Relaxed structures from a DFT study of N on O's site in amorphous Ga-Zn oxide (Ga:Zn = 1:5)

They can include metastable forms and reference structures, such as a clean host or a free molecule. Learned potentials proposed many of the starting structures, and made any amorphous part.

A periodic cell (Ga12NO77Zn60, charge +1), relaxed in r2SCAN:
150
Lattice="12.4306 0 0 0 12.4306 0 0 0 12.4306" pbc="T T T"
O 4.762 3.167 0.193
O 6.004 6.783 0.393
Zn 4.886 5.141 0.691
Zn 5.903 1.71 0.774
O 9.085 6.373 0.84
Ga 7.686 7.497 0.765
O 5.572 10.225 0.82
Zn 0.402 1.471 0.891
Zn 3.196 2.313 0.93
Ga 4.038 11.235 1.004
Zn 10.097 2.958 1.086
Zn 0.456 7.136 1.12
O 0.81 9.078 1.196
Zn 10.132 11.975 1.304
O 4.311 0.615 1.418
O 9.871 9.962 1.603
Zn 5.36 8.509 1.727
O 11.987 12.38 1.761
O 1.646 2.596 2.017
O 3.699 7.771 2.028
O 11.234 4.223 2.202
Zn 11.595 9.397 2.243
O 8.404 12.13 2.202
Zn 10.317 5.996 2.288
O 7.28 8.444 2.332
Zn 0.742 4.273 2.411
O 4.475 4.826 2.483
O 1.594 5.983 2.498
Zn 2.27 9.034 2.509
O 11.577 7.411 2.644
Zn 8.107 10.267 2.631
O 3.309 10.676 2.596
O 6.331 1.963 2.742
O 9.052 2.713 2.752
Ga 3.422 6.253 2.996
Ga 8.032 1.219 3.096
Zn 4.968 0.672 3.198
Zn 5.524 3.619 3.518
Ga 12.317 12.326 3.554
O 9.062 6.059 3.81
Zn 2.082 2.291 3.942
Zn 11.137 3.03 3.887
Zn 8.535 4.178 3.945
Zn 0.465 6.926 3.98
Zn 7.991 7.653 4.023
O 11.966 10.523 3.964
O 1.588 0.409 4.195
O 11.097 1.1 4.223
O 1.761 8.318 4.301
Zn 3.121 11.408 4.312
O 0.643 3.565 4.394
O 3.906 2.848 4.525
O 3.971 6.328 4.738
O 7.393 10.174 4.678
O 8.045 0.659 4.89
O 6.841 4.064 4.888
Zn 10.387 10.012 4.884
O 4.986 12.348 4.895
N 8.642 9.353 5.024
O 10.093 3.913 5.327
Zn 10.206 5.865 5.388
Zn 3.871 4.551 5.534
Zn 0.866 9.563 5.484
Zn 9.887 0.964 5.612
O 12.18 6.138 5.636
O 6.887 7.41 5.644
Zn 2.843 7.311 5.907
Zn 6.073 9.258 5.891
O 2.304 10.841 5.928
Ga 6.668 12.372 5.876
Zn 4.5 1.681 5.956
Ga 0.675 4.496 5.97
Zn 6.446 5.636 6.086
Zn 1.487 0.173 6.228
O 11.566 9.414 6.433
Zn 7.66 3.039 6.461
O 2.287 5.134 6.48
Zn 8.448 8.218 6.698
O 6.252 1.635 6.814
O 12.146 0.155 6.927
O 2.869 1.387 6.884
O 9.827 6.923 6.971
O 4.635 8.645 6.975
O 9.253 1.991 7.059
Zn 11.714 7.588 7.106
Zn 10.508 3.453 7.236
O 1.765 8.297 7.153
O 6.433 11.128 7.205
O 4.939 4.823 7.265
O 0.094 3.459 7.407
Zn 3.092 9.796 7.357
Zn 11.237 11 7.446
O 7.819 4.782 7.458
O 9.566 11.451 8.118
Zn 0.016 1.562 8.201
Zn 3.224 4.869 8.21
Zn 9.339 5.662 8.393
O 7.593 8.718 8.399
Zn 5.61 8.157 8.532
Zn 7.944 10.607 8.462
Zn 9.535 0.875 8.615
Ga 3.245 1.428 8.645
Zn 6.339 4.952 8.705
Zn 6.343 1.836 8.789
Zn 5.3 11.483 8.837
Zn 0.084 4.939 8.923
O 12.062 6.992 8.92
O 3.507 10.767 8.948
O 10.566 4.313 8.994
Zn 1.54 7.689 8.961
O 1.963 5.805 9.239
O 4.796 0.842 9.321
O 1.572 1.085 9.398
O 3.17 3.185 9.481
O 11.098 1.446 9.589
O 6.272 6.645 9.629
O 7.993 1.266 9.686
O 6.276 3.481 9.958
Zn 7.935 7.737 10.037
O 9.543 6.648 10.197
O 6.871 11.14 10.188
Ga 1.638 2.635 10.499
O 4.9 8.796 10.463
Ga 3.31 9.768 10.486
Ga 11.338 7.293 10.583
O 1.824 8.737 10.555
Zn 10.956 3.114 10.659
O 0.43 3.926 10.656
Zn 4.535 3.724 10.78
Zn 7.77 2.808 11.021
Ga 7.898 0 11.078
Zn 11.174 0.212 11.125
Zn 4.973 6.939 11.1
Zn 1.859 12.279 11.072
Zn 1.768 5.698 11.161
O 11.127 8.94 11.238
O 0.196 11.469 11.233
O 3.719 5.497 11.515
Zn 6.265 9.838 11.507
Zn 9.301 5.468 11.649
Zn 0.469 9.662 11.749
O 9.486 11.71 11.71
O 9.311 3.641 11.768
O 0.086 6.442 11.808
O 7.908 8.712 11.767
O 3.204 11.078 11.806
O 1.973 1.616 11.987
Zn 9.629 9.727 12.073
O 7.41 1.304 12.255
O 11.216 1.877 12.353

A periodic cell (Ga12NO77Zn60, charge +1), relaxed in HSE06:
150
Lattice="12.4306 0 0 0 12.4306 0 0 0 12.4306" pbc="T T T"
O 4.745 3.167 0.202
O 6.003 6.793 0.387
Zn 4.871 5.149 0.687
Zn 5.893 1.715 0.763
O 9.062 6.359 0.837
Ga 7.683 7.499 0.757
O 5.56 10.214 0.811
Zn 0.396 1.461 0.9
Zn 3.19 2.28 0.93
Ga 4.035 11.223 0.995
Zn 10.097 2.964 1.078
Zn 0.459 7.147 1.112
O 0.811 9.083 1.194
Zn 10.122 11.968 1.31
O 4.319 0.597 1.411
O 9.876 9.96 1.6
Zn 5.36 8.497 1.713
O 11.968 12.393 1.794
O 1.646 2.593 2.019
O 3.696 7.774 2.039
O 11.231 4.216 2.203
O 8.397 12.123 2.214
Zn 10.312 5.995 2.274
O 7.281 8.432 2.324
Zn 11.601 9.402 2.251
Zn 0.739 4.268 2.41
O 4.497 4.856 2.485
O 1.595 5.978 2.488
Zn 2.271 9.037 2.512
O 11.572 7.407 2.623
Zn 8.124 10.251 2.641
O 3.31 10.682 2.592
O 6.327 1.965 2.727
O 9.051 2.697 2.749
Ga 3.417 6.256 2.994
Ga 8.019 1.218 3.083
Zn 4.998 0.653 3.182
Zn 5.516 3.618 3.513
Ga 12.305 12.323 3.58
O 9.073 6.041 3.801
Zn 2.07 2.292 3.942
Zn 11.14 3.028 3.893
Zn 8.537 4.168 3.935
Zn 0.454 6.92 3.96
Zn 7.996 7.63 4.006
O 11.957 10.523 3.975
O 1.581 0.41 4.205
O 11.104 1.101 4.264
O 1.735 8.315 4.3
Zn 3.111 11.421 4.302
O 0.64 3.572 4.394
O 3.895 2.873 4.524
O 3.948 6.334 4.734
O 7.424 10.133 4.678
O 8.002 0.661 4.878
O 6.843 4.062 4.876
Zn 10.4 9.98 4.923
O 4.977 12.373 4.895
N 8.646 9.324 5.003
O 10.084 3.897 5.331
Zn 10.206 5.844 5.382
Zn 3.857 4.57 5.541
Zn 0.878 9.561 5.51
Zn 9.825 0.987 5.584
O 12.177 6.133 5.624
O 6.891 7.387 5.627
Zn 6.081 9.222 5.838
Zn 4.482 1.704 5.945
Zn 2.807 7.307 5.891
O 2.323 10.834 5.92
Ga 6.636 12.424 5.905
Ga 0.663 4.495 5.968
Zn 6.446 5.622 6.086
Zn 1.517 0.161 6.242
Zn 7.652 3.058 6.467
O 2.268 5.134 6.481
O 11.577 9.414 6.461
Zn 8.447 8.194 6.684
O 6.231 1.673 6.824
O 2.876 1.399 6.902
O 12.202 0.121 6.976
O 9.824 6.901 6.962
O 4.676 8.677 6.973
O 9.238 1.988 7.061
Zn 11.691 7.577 7.104
Zn 10.508 3.435 7.242
O 1.792 8.315 7.159
O 6.448 11.187 7.226
O 4.928 4.836 7.269
Zn 3.128 9.804 7.347
O 0.089 3.458 7.4
O 7.81 4.787 7.468
Zn 11.279 10.991 7.511
O 9.59 11.439 8.138
Zn 0.027 1.554 8.211
Zn 3.203 4.855 8.206
Zn 9.34 5.658 8.397
O 7.619 8.73 8.386
Zn 7.947 10.623 8.449
Zn 5.639 8.185 8.533
Zn 9.533 0.866 8.609
Ga 3.249 1.439 8.657
Zn 6.328 4.961 8.708
Zn 6.34 1.843 8.805
Zn 0.08 4.935 8.927
O 12.058 6.996 8.915
O 3.518 10.769 8.95
Zn 5.305 11.499 8.856
O 10.567 4.313 8.989
Zn 1.531 7.69 8.953
O 1.954 5.809 9.233
O 4.793 0.856 9.335
O 1.585 1.091 9.409
O 3.166 3.188 9.495
O 11.094 1.447 9.583
O 6.289 6.658 9.623
O 7.994 1.26 9.686
O 6.28 3.494 9.965
Zn 7.952 7.752 10.028
O 9.55 6.648 10.199
O 6.876 11.142 10.198
Ga 1.64 2.631 10.509
O 1.829 8.747 10.54
O 4.9 8.799 10.456
Ga 3.314 9.77 10.478
Ga 11.342 7.297 10.576
Zn 10.962 3.108 10.658
O 0.438 3.921 10.656
Zn 4.539 3.718 10.789
Zn 7.777 2.798 11.019
Ga 7.9 0 11.077
Zn 11.171 0.217 11.123
Zn 1.771 5.7 11.148
Zn 4.991 6.941 11.089
Zn 1.858 12.276 11.072
O 11.127 8.942 11.223
O 0.195 11.476 11.243
O 3.728 5.502 11.505
Zn 6.267 9.832 11.505
Zn 9.299 5.469 11.647
Zn 0.472 9.662 11.737
O 9.484 11.716 11.714
O 9.314 3.644 11.758
O 0.087 6.449 11.799
O 7.914 8.71 11.765
O 3.201 11.071 11.803
O 1.964 1.612 11.991
Zn 9.637 9.731 12.07
O 7.396 1.299 12.245
O 11.218 1.875 12.356

A periodic cell (Ga12NO77Zn60, net moment 1 μB), relaxed in r2SCAN:
150
Lattice="12.4306 0 0 0 12.4306 0 0 0 12.4306" pbc="T T T"
O 6.347 6.362 0.046
O 4.776 3.168 0.224
Zn 5.013 5.12 0.685
Ga 7.641 7.487 0.693
Zn 5.875 1.651 0.802
O 9.202 6.542 0.776
O 5.543 10.375 0.849
Zn 0.379 1.548 0.925
Zn 3.169 2.373 0.931
Ga 3.953 11.287 0.99
Zn 10.082 2.946 1.1
Zn 0.503 7.124 1.103
O 0.867 9.057 1.15
Zn 10.127 11.985 1.307
O 4.228 0.675 1.408
O 10.014 9.959 1.533
O 11.885 0.137 1.871
O 1.631 2.702 2.007
O 3.848 7.874 1.959
O 11.173 4.196 2.247
Zn 10.318 6.006 2.243
O 7.297 8.422 2.245
Zn 11.705 9.405 2.232
Zn 5.362 9.066 2.326
O 8.438 12.001 2.293
Zn 0.671 4.334 2.458
O 4.653 4.975 2.52
O 1.669 5.998 2.488
Zn 2.334 9.066 2.466
O 11.612 7.4 2.621
O 3.179 10.803 2.576
O 6.297 1.867 2.773
O 9.052 2.588 2.785
Zn 8.455 10.1 2.778
Ga 3.509 6.374 2.919
Zn 4.768 0.68 3.215
Ga 7.991 1.102 3.152
Zn 5.556 3.58 3.472
Ga 12.27 12.386 3.655
O 9.052 6.045 3.766
Zn 2.046 2.334 3.926
Zn 8.601 4.132 3.909
Zn 7.828 7.531 3.881
O 12.031 10.524 3.94
Zn 11.074 2.876 4.011
Zn 0.488 6.935 3.954
O 1.484 0.542 4.226
O 5.335 9.611 4.179
O 1.773 8.32 4.277
O 0.562 3.574 4.392
O 10.949 0.967 4.475
O 3.864 3.004 4.482
Zn 3.843 10.77 4.458
O 3.992 6.529 4.725
N 8.754 9.274 4.681
O 6.903 3.97 4.849
O 7.911 0.462 4.924
Zn 10.506 9.895 4.908
O 4.871 0.116 4.973
O 10.098 3.975 5.338
Zn 5.189 8.15 5.338
Zn 10.204 5.919 5.361
Zn 0.931 9.662 5.407
Zn 3.934 4.707 5.473
O 12.189 6.169 5.621
O 6.899 7.228 5.569
Zn 9.676 0.534 5.809
O 2.509 10.747 5.849
Ga 6.464 0.089 5.977
Zn 4.447 1.921 5.968
Ga 0.656 4.516 5.951
Zn 2.599 7.225 5.98
Zn 1.771 0.104 6.106
Zn 6.584 5.462 6.12
O 2.291 5.201 6.405
O 11.614 9.471 6.436
Zn 7.723 3.016 6.456
Zn 8.354 8.27 6.495
O 2.887 1.492 6.94
O 6.19 1.794 6.861
O 9.805 7.017 6.915
O 9.263 1.995 7.019
O 0.094 0.045 7.054
Zn 11.757 7.638 7.102
O 4.372 8.263 7.097
Zn 10.524 3.434 7.209
O 4.953 4.772 7.233
O 1.548 8.321 7.167
O 6.395 11.34 7.327
O 0.122 3.482 7.401
Zn 3.064 9.7 7.384
Zn 11.373 11.086 7.412
O 7.863 4.747 7.494
O 9.54 11.642 7.577
Zn 0.108 1.565 8.167
Zn 3.248 4.881 8.181
O 7.652 8.813 8.263
Zn 7.967 10.719 8.27
Zn 9.389 5.727 8.353
Zn 5.672 8.213 8.445
Zn 9.536 0.938 8.611
Ga 3.272 1.458 8.693
Zn 6.364 4.963 8.723
Zn 6.326 1.844 8.826
Zn 0.078 4.941 8.915
O 12.024 6.954 8.919
O 3.537 10.7 8.937
Zn 5.296 11.492 8.948
O 10.55 4.308 8.963
Zn 1.496 7.695 8.984
O 1.977 5.816 9.195
O 4.791 0.86 9.43
O 1.606 1.105 9.45
O 11.127 1.433 9.542
O 3.175 3.225 9.506
O 6.343 6.706 9.509
O 8 1.251 9.695
Zn 7.966 7.837 9.949
O 6.276 3.498 9.975
O 9.508 6.648 10.182
O 6.916 11.11 10.188
Ga 1.637 2.667 10.523
O 4.941 8.793 10.503
Ga 3.34 9.739 10.501
Zn 10.932 3.14 10.631
O 0.415 3.946 10.634
Ga 11.305 7.258 10.592
O 1.834 8.732 10.558
Zn 4.538 3.751 10.811
Zn 11.181 0.258 11.14
Zn 7.745 2.801 11.057
Zn 1.825 5.747 11.132
Zn 5.082 6.916 11.051
O 11.126 8.953 11.142
Zn 1.835 12.303 11.082
Ga 7.89 12.41 11.091
O 0.176 11.492 11.326
O 3.755 5.525 11.513
Zn 6.248 9.867 11.589
Zn 9.132 5.492 11.659
O 7.897 8.743 11.722
Zn 0.461 9.652 11.715
O 9.5 11.72 11.704
O 9.277 3.664 11.781
O 0.126 6.461 11.783
O 3.187 11.1 11.763
O 1.939 1.647 12.016
Zn 9.639 9.709 12.044
O 7.388 1.282 12.267
O 11.213 1.929 12.31

A periodic cell (Ga12NO77Zn60, net moment 1 μB), relaxed in HSE06:
150
Lattice="12.4306 0 0 0 12.4306 0 0 0 12.4306" pbc="T T T"
O 6.342 6.361 0.059
O 4.767 3.168 0.232
Zn 4.997 5.123 0.691
Ga 7.633 7.485 0.695
Zn 5.878 1.663 0.803
O 9.181 6.53 0.78
Zn 0.378 1.54 0.928
Zn 3.169 2.34 0.929
O 5.541 10.371 0.85
Ga 3.958 11.282 0.986
Zn 10.084 2.963 1.091
Zn 0.501 7.137 1.094
O 0.861 9.066 1.145
Zn 10.12 11.979 1.314
O 4.243 0.663 1.405
O 10.013 9.96 1.528
O 11.882 0.132 1.878
O 1.633 2.695 2.005
O 3.838 7.871 1.962
O 11.176 4.202 2.241
Zn 10.315 6.014 2.24
O 7.292 8.417 2.243
Zn 11.705 9.411 2.236
Zn 5.352 9.065 2.33
O 8.436 12.009 2.302
Zn 0.675 4.327 2.452
O 4.651 4.985 2.527
O 1.667 5.996 2.481
Zn 2.331 9.071 2.46
O 11.611 7.403 2.607
O 3.19 10.803 2.571
O 6.307 1.872 2.77
O 9.053 2.592 2.78
Zn 8.445 10.096 2.757
Ga 3.501 6.376 2.922
Zn 4.81 0.664 3.205
Ga 8 1.109 3.153
Zn 5.551 3.583 3.476
Ga 12.268 12.383 3.657
O 9.054 6.046 3.763
Zn 2.039 2.334 3.925
Zn 8.605 4.136 3.907
Zn 0.488 6.938 3.936
Zn 7.822 7.526 3.878
O 12.026 10.525 3.945
Zn 11.078 2.881 4.01
O 1.473 0.546 4.232
O 5.325 9.598 4.184
O 1.764 8.321 4.276
O 0.565 3.583 4.39
O 10.953 0.969 4.472
O 3.866 3.007 4.488
Zn 3.845 10.767 4.46
O 3.978 6.527 4.724
N 8.77 9.269 4.672
O 6.907 3.975 4.844
O 7.912 0.474 4.924
Zn 10.519 9.898 4.941
O 4.892 0.111 4.967
O 10.101 3.975 5.336
Zn 5.185 8.14 5.345
Zn 10.209 5.916 5.351
Zn 0.937 9.66 5.418
Zn 3.919 4.71 5.48
O 12.192 6.171 5.609
O 6.898 7.223 5.566
Zn 9.676 0.557 5.807
Ga 0.649 4.52 5.946
O 2.512 10.75 5.853
Ga 6.473 0.1 5.982
Zn 4.444 1.899 5.955
Zn 2.589 7.226 5.979
Zn 1.763 0.102 6.11
Zn 6.587 5.456 6.119
O 2.278 5.201 6.406
Zn 7.718 3.022 6.457
Zn 8.344 8.24 6.508
O 11.622 9.479 6.461
O 2.894 1.487 6.943
O 6.19 1.797 6.86
O 9.809 7.007 6.908
O 9.263 2.004 7.022
O 0.09 0.042 7.064
Zn 11.751 7.635 7.099
O 4.379 8.266 7.104
Zn 10.527 3.436 7.207
O 4.947 4.786 7.233
O 1.556 8.329 7.17
O 6.406 11.359 7.333
O 0.121 3.485 7.391
Zn 3.073 9.703 7.383
O 7.86 4.751 7.498
Zn 11.385 11.081 7.462
O 9.55 11.638 7.586
Zn 0.111 1.561 8.173
Zn 3.232 4.87 8.176
O 7.654 8.816 8.269
Zn 7.967 10.72 8.273
Zn 9.394 5.727 8.357
Zn 5.67 8.215 8.46
Zn 9.532 0.939 8.605
Ga 3.272 1.468 8.691
Zn 6.358 4.964 8.72
Zn 6.324 1.844 8.83
Zn 0.078 4.938 8.917
O 12.02 6.957 8.917
O 3.553 10.688 8.943
O 10.557 4.312 8.957
Zn 1.488 7.694 8.981
Zn 5.3 11.501 8.953
O 1.972 5.818 9.193
O 4.785 0.868 9.422
O 1.614 1.112 9.449
O 11.123 1.435 9.537
O 3.175 3.224 9.512
O 6.343 6.704 9.515
O 7.999 1.244 9.692
O 6.277 3.501 9.973
Zn 7.964 7.836 9.954
O 9.511 6.649 10.184
O 6.915 11.114 10.201
Ga 1.642 2.661 10.525
O 1.836 8.742 10.545
O 4.937 8.788 10.514
Ga 3.343 9.736 10.503
Zn 10.94 3.137 10.629
O 0.427 3.94 10.634
Ga 11.306 7.262 10.585
Zn 4.544 3.743 10.819
Zn 7.75 2.792 11.049
Zn 11.18 0.263 11.141
Zn 1.822 5.739 11.123
Zn 5.088 6.911 11.059
O 11.121 8.955 11.126
Zn 1.837 12.299 11.079
Ga 7.891 12.412 11.091
O 0.177 11.494 11.301
O 3.754 5.519 11.511
Zn 6.248 9.862 11.591
Zn 9.129 5.495 11.659
O 7.897 8.738 11.728
Zn 0.459 9.655 11.699
O 9.497 11.725 11.701
O 9.279 3.667 11.767
O 0.122 6.466 11.776
O 3.188 11.094 11.764
O 1.935 1.642 12.011
Zn 9.642 9.712 12.04
O 7.377 1.28 12.255
O 11.216 1.929 12.314

A periodic cell (Ga12NO77Zn60, charge -1), relaxed in r2SCAN:
150
Lattice="12.4306 0 0 0 12.4306 0 0 0 12.4306" pbc="T T T"
O 4.75 3.172 0.193
Zn 5.181 5.111 0.614
O 9.345 6.599 0.713
Ga 7.758 7.51 0.725
Zn 5.822 1.622 0.775
Zn 0.337 1.564 0.936
Zn 3.134 2.394 0.906
O 5.554 10.513 0.936
Ga 3.897 11.3 1.027
Zn 10.043 2.968 1.082
Zn 0.48 7.097 1.126
O 0.862 9.034 1.168
Zn 10.141 12.017 1.313
O 4.164 0.7 1.411
O 10.016 9.998 1.583
O 11.934 0.09 1.869
O 3.861 7.899 1.941
O 1.613 2.708 2.008
O 11.186 4.162 2.244
Zn 10.338 5.981 2.223
O 7.248 8.349 2.242
Zn 5.399 9.092 2.308
Zn 11.698 9.393 2.258
O 8.442 12.064 2.269
O 4.75 5.021 2.433
Zn 0.674 4.35 2.466
O 1.703 5.992 2.496
Zn 2.334 9.059 2.484
O 3.089 10.835 2.597
O 6.258 1.882 2.74
O 11.639 7.371 2.651
O 9.016 2.614 2.764
Ga 3.551 6.365 2.862
Zn 8.51 10.248 2.975
Ga 7.955 1.139 3.133
Zn 4.738 0.7 3.21
Zn 5.549 3.605 3.444
O 9.059 6.003 3.73
Ga 12.288 12.352 3.663
Zn 2.031 2.343 3.93
Zn 8.589 4.128 3.909
Zn 8.038 7.64 3.904
Zn 11.083 2.872 4.005
Zn 0.52 6.937 3.988
O 12.107 10.493 3.972
O 5.282 9.664 4.144
O 1.486 0.553 4.252
O 1.813 8.313 4.311
O 10.946 0.956 4.438
O 0.569 3.597 4.408
O 3.86 3.032 4.46
Zn 3.787 10.792 4.463
O 4.027 6.495 4.67
N 8.79 9.313 4.674
O 6.882 3.958 4.844
O 7.863 0.521 4.914
Zn 10.565 9.731 4.858
O 4.842 0.137 4.968
Zn 5.225 8.122 5.174
O 10.106 3.974 5.321
Zn 10.193 5.926 5.34
Zn 3.948 4.712 5.495
Zn 0.963 9.64 5.475
O 12.179 6.179 5.643
O 6.919 7.269 5.608
Zn 9.657 0.511 5.765
O 2.523 10.768 5.918
Ga 6.433 0.085 5.972
Zn 4.424 1.933 5.953
Ga 0.652 4.532 5.977
Zn 2.665 7.24 5.968
Zn 1.746 0.116 6.136
Zn 6.653 5.482 6.074
Zn 7.703 2.981 6.441
O 2.294 5.228 6.408
Zn 8.441 8.416 6.409
O 11.642 9.435 6.478
O 2.868 1.527 6.942
O 6.157 1.791 6.867
O 9.759 6.995 6.909
O 9.263 1.985 6.982
O 4.404 8.241 6.973
O 0.057 0.066 7.056
Zn 11.661 7.607 7.142
Zn 10.506 3.449 7.19
O 1.616 8.34 7.177
O 4.927 4.8 7.253
O 6.34 11.356 7.342
O 0.117 3.495 7.418
Zn 3.138 9.681 7.412
Zn 11.345 11.081 7.364
O 7.846 4.713 7.469
O 9.52 11.657 7.547
Zn 5.906 8.043 8.033
Zn 0.066 1.578 8.188
Zn 3.218 4.916 8.198
O 7.729 8.84 8.229
Zn 7.945 10.752 8.228
Zn 9.342 5.731 8.366
Zn 9.509 0.94 8.58
Ga 3.238 1.493 8.698
Zn 6.35 4.939 8.691
Zn 6.284 1.815 8.83
O 10.493 4.3 8.934
Zn 1.433 7.7 8.942
Zn 0.051 4.937 8.989
O 11.981 6.95 8.966
O 3.576 10.538 9.048
Zn 5.271 11.447 9.011
O 1.962 5.825 9.249
O 4.74 0.835 9.424
O 6.405 6.746 9.39
O 1.584 1.1 9.451
O 11.079 1.404 9.55
O 3.122 3.241 9.53
O 7.973 1.24 9.678
Zn 8.008 7.92 9.943
O 6.24 3.494 9.962
O 9.446 6.608 10.215
O 6.903 11.097 10.203
Ga 1.571 2.676 10.534
Zn 10.825 3.12 10.622
O 0.253 3.835 10.597
Ga 3.368 9.617 10.637
Ga 11.243 7.168 10.674
O 1.901 8.505 10.667
Zn 4.497 3.785 10.794
O 4.96 8.771 10.871
Zn 7.711 2.776 11.045
Zn 5.284 6.911 11.002
Zn 11.185 0.215 11.126
Zn 1.813 12.284 11.071
Ga 7.891 12.396 11.083
Zn 2.042 6.241 11.155
O 11.12 8.887 11.193
O 0.168 11.406 11.211
O 3.897 5.623 11.501
Zn 8.736 5.498 11.682
O 7.918 8.77 11.743
Zn 0.456 9.594 11.733
Zn 6.285 9.926 11.707
O 9.495 11.706 11.698
O 9.211 3.684 11.781
O 0.184 6.442 11.795
O 3.102 11.044 11.819
O 1.891 1.634 12.015
Zn 9.67 9.712 12.101
O 7.336 1.26 12.243
O 11.134 1.859 12.341
O 6.702 6.161 12.322

A periodic cell (Ga12NO77Zn60, charge -1), relaxed in HSE06:
150
Lattice="12.4306 0 0 0 12.4306 0 0 0 12.4306" pbc="T T T"
O 4.743 3.17 0.198
Zn 5.165 5.111 0.618
O 9.333 6.593 0.716
Ga 7.75 7.499 0.723
Zn 5.826 1.634 0.776
Zn 0.336 1.555 0.939
Zn 3.134 2.361 0.905
O 5.552 10.508 0.937
Ga 3.902 11.293 1.022
Zn 10.046 2.984 1.072
Zn 0.48 7.112 1.121
O 0.858 9.045 1.163
Zn 10.136 12.014 1.314
O 4.179 0.688 1.408
O 10.015 10.002 1.582
O 11.929 0.088 1.879
O 3.851 7.894 1.945
O 1.615 2.701 2.007
O 11.188 4.169 2.237
Zn 10.338 5.992 2.223
O 7.232 8.324 2.235
Zn 5.394 9.087 2.309
Zn 11.7 9.405 2.259
O 8.447 12.076 2.284
O 4.744 5.026 2.437
Zn 0.679 4.342 2.458
O 1.699 5.99 2.489
Zn 2.334 9.064 2.48
O 11.64 7.38 2.643
O 3.102 10.836 2.594
O 6.267 1.885 2.738
O 9.016 2.623 2.759
Ga 3.543 6.367 2.864
Zn 8.522 10.257 2.983
Ga 7.965 1.152 3.138
Zn 4.781 0.676 3.197
Zn 5.541 3.605 3.449
O 9.065 6.011 3.729
Ga 12.283 12.351 3.669
Zn 2.024 2.344 3.93
Zn 8.595 4.139 3.905
Zn 8.034 7.647 3.896
Zn 11.087 2.88 4.005
Zn 0.521 6.939 3.973
O 12.099 10.496 3.978
O 5.276 9.65 4.146
O 1.473 0.558 4.259
O 1.806 8.314 4.312
O 10.949 0.961 4.44
O 0.571 3.607 4.406
O 3.861 3.035 4.469
Zn 3.792 10.785 4.466
O 4.014 6.492 4.667
N 8.797 9.314 4.673
O 6.888 3.963 4.836
O 7.863 0.532 4.915
Zn 10.574 9.719 4.884
O 4.861 0.131 4.961
Zn 5.223 8.111 5.179
O 10.107 3.977 5.319
Zn 10.196 5.927 5.335
Zn 3.931 4.717 5.501
Zn 0.969 9.64 5.483
O 12.181 6.182 5.635
O 6.919 7.263 5.604
Zn 9.655 0.527 5.765
Zn 4.42 1.912 5.942
O 2.527 10.771 5.92
Ga 6.44 0.095 5.976
Ga 0.645 4.537 5.972
Zn 2.661 7.245 5.971
Zn 1.742 0.115 6.138
Zn 6.657 5.477 6.071
Zn 7.698 2.987 6.44
O 2.281 5.231 6.411
Zn 8.434 8.403 6.403
O 11.649 9.439 6.495
O 2.875 1.521 6.947
O 6.156 1.795 6.865
O 9.761 6.991 6.905
O 9.262 1.993 6.984
O 4.409 8.243 6.974
O 0.059 0.059 7.067
Zn 11.653 7.604 7.141
Zn 10.508 3.451 7.187
O 1.625 8.35 7.185
O 4.92 4.812 7.252
O 6.352 11.376 7.349
O 0.115 3.497 7.406
Zn 3.145 9.683 7.412
Zn 11.354 11.075 7.404
O 7.842 4.715 7.472
O 9.53 11.654 7.558
Zn 5.908 8.042 8.038
Zn 0.069 1.572 8.192
Zn 3.201 4.904 8.192
O 7.73 8.842 8.228
Zn 7.946 10.752 8.226
Zn 9.344 5.734 8.367
Zn 9.504 0.943 8.575
Ga 3.237 1.499 8.699
Zn 6.343 4.938 8.685
Zn 6.281 1.814 8.831
O 10.5 4.307 8.926
Zn 1.425 7.697 8.941
Zn 0.049 4.934 8.992
O 11.977 6.955 8.965
Zn 5.275 11.455 9.018
O 3.595 10.523 9.053
O 1.956 5.826 9.246
O 4.734 0.84 9.417
O 6.403 6.745 9.391
O 1.591 1.105 9.451
O 11.074 1.407 9.544
O 3.12 3.238 9.536
O 7.97 1.229 9.676
Zn 8.007 7.918 9.944
O 6.24 3.495 9.958
O 9.45 6.611 10.216
O 6.9 11.098 10.218
Ga 1.572 2.67 10.535
Zn 10.833 3.12 10.619
O 0.261 3.829 10.597
Ga 3.371 9.614 10.64
Ga 11.244 7.176 10.669
O 1.904 8.511 10.659
Zn 4.501 3.776 10.799
O 4.951 8.762 10.888
Zn 7.712 2.765 11.037
Zn 5.29 6.905 11.007
Zn 11.182 0.218 11.122
Zn 2.041 6.241 11.144
Zn 1.814 12.279 11.072
Ga 7.891 12.395 11.083
O 11.114 8.89 11.185
O 0.167 11.41 11.195
O 3.898 5.617 11.497
Zn 8.741 5.499 11.683
O 7.916 8.761 11.748
Zn 0.453 9.597 11.72
Zn 6.282 9.914 11.71
O 9.492 11.708 11.695
O 9.209 3.684 11.766
O 0.18 6.452 11.791
O 3.104 11.039 11.82
O 1.887 1.63 12.011
Zn 9.666 9.71 12.104
O 7.327 1.256 12.232
O 11.136 1.857 12.345
O 6.698 6.153 12.325
